Relaxed structures: P42/mnm RuO2(100) on P4/nmm WO3(001)

6 cells of RuO2(100) on 3 of WO3(001), with [01-1] along [100]; the film is strained by +3.9% and −2.7% in the plane and −0.8% along its normal. The learned potential PET-MAD placed the film on the substrate, for up to three pairs of terminations. DFT then relaxed up to 6 Å on each side of the interface, with the rest of the substrate held and the rest of the film rigid, and the same atoms of each slab alone.

The strained slab of P42/mnm RuO2(100) alone (72 O and 36 Ru atoms), relaxed in r2SCAN+rVV10:
108
Lattice="5.3025 0 0 0 15.9074 0 0 0 26.88" pbc="T T F"
O 0.025 2.135 6.968
O 1.793 4.787 6.968
O 3.561 7.438 6.968
O 0.026 10.089 6.968
O 1.793 12.741 6.968
O 3.56 15.392 6.967
Ru 4.899 0.498 7.878
Ru 1.363 3.149 7.878
Ru 3.131 5.801 7.878
Ru 4.899 8.452 7.878
Ru 1.364 11.103 7.878
Ru 3.131 13.754 7.878
O 1.259 1.254 8.721
O 3.027 3.905 8.72
O 4.794 6.557 8.72
O 1.259 9.208 8.721
O 3.027 11.859 8.721
O 4.794 14.51 8.721
O 3.892 1.295 9.258
O 0.357 3.946 9.259
O 2.124 6.597 9.259
O 3.892 9.248 9.259
O 0.357 11.9 9.258
O 2.124 14.551 9.258
Ru 2.317 0.449 10.107
Ru 4.085 3.1 10.107
Ru 0.549 5.751 10.107
Ru 2.317 8.402 10.107
Ru 4.085 11.054 10.107
Ru 0.55 13.705 10.107
O 2.501 2.267 10.97
O 4.269 4.918 10.97
O 0.734 7.57 10.97
O 2.501 10.221 10.97
O 4.269 12.872 10.97
O 0.734 15.523 10.97
O 5.154 2.266 11.47
O 1.619 4.917 11.47
O 3.387 7.568 11.471
O 5.154 10.219 11.471
O 1.619 12.87 11.47
O 3.387 15.522 11.47
Ru 4.952 0.463 12.338
Ru 1.417 3.114 12.338
Ru 3.184 5.765 12.338
Ru 4.952 8.416 12.338
Ru 1.417 11.068 12.338
Ru 3.185 13.719 12.338
O 1.21 1.31 13.219
O 2.978 3.961 13.219
O 4.745 6.612 13.219
O 1.21 9.263 13.219
O 2.978 11.915 13.219
O 4.745 14.566 13.219
O 3.86 1.316 13.655
O 0.325 3.967 13.655
O 2.092 6.618 13.655
O 3.86 9.269 13.655
O 0.325 11.921 13.655
O 2.092 14.572 13.655
Ru 2.312 0.446 14.548
Ru 4.08 3.098 14.548
Ru 0.545 5.749 14.548
Ru 2.312 8.4 14.548
Ru 4.08 11.051 14.548
Ru 0.545 13.702 14.548
O 2.516 2.253 15.41
O 4.283 4.904 15.41
O 0.748 7.555 15.41
O 2.516 10.206 15.41
O 4.283 12.858 15.41
O 0.748 15.509 15.41
O 5.166 2.249 15.907
O 1.631 4.9 15.907
O 3.399 7.551 15.907
O 5.166 10.202 15.907
O 1.631 12.854 15.907
O 3.399 15.505 15.907
Ru 4.971 0.44 16.777
Ru 1.436 3.091 16.777
Ru 3.204 5.742 16.777
Ru 4.971 8.394 16.777
Ru 1.436 11.045 16.777
Ru 3.204 13.696 16.777
O 1.242 1.281 17.636
O 3.01 3.932 17.636
O 4.777 6.583 17.636
O 1.242 9.235 17.636
O 3.01 11.886 17.636
O 4.777 14.537 17.636
O 3.916 1.258 18.166
O 0.381 3.909 18.166
O 2.149 6.561 18.166
O 3.916 9.212 18.166
O 0.381 11.863 18.166
O 2.149 14.514 18.166
Ru 2.255 0.493 19.01
Ru 4.022 3.144 19.01
Ru 0.487 5.796 19.01
Ru 2.255 8.447 19.01
Ru 4.022 11.098 19.01
Ru 0.487 13.749 19.01
O 2.672 2.132 19.909
O 4.439 4.784 19.909
O 0.904 7.435 19.909
O 2.672 10.086 19.909
O 4.439 12.737 19.909
O 0.904 15.389 19.909
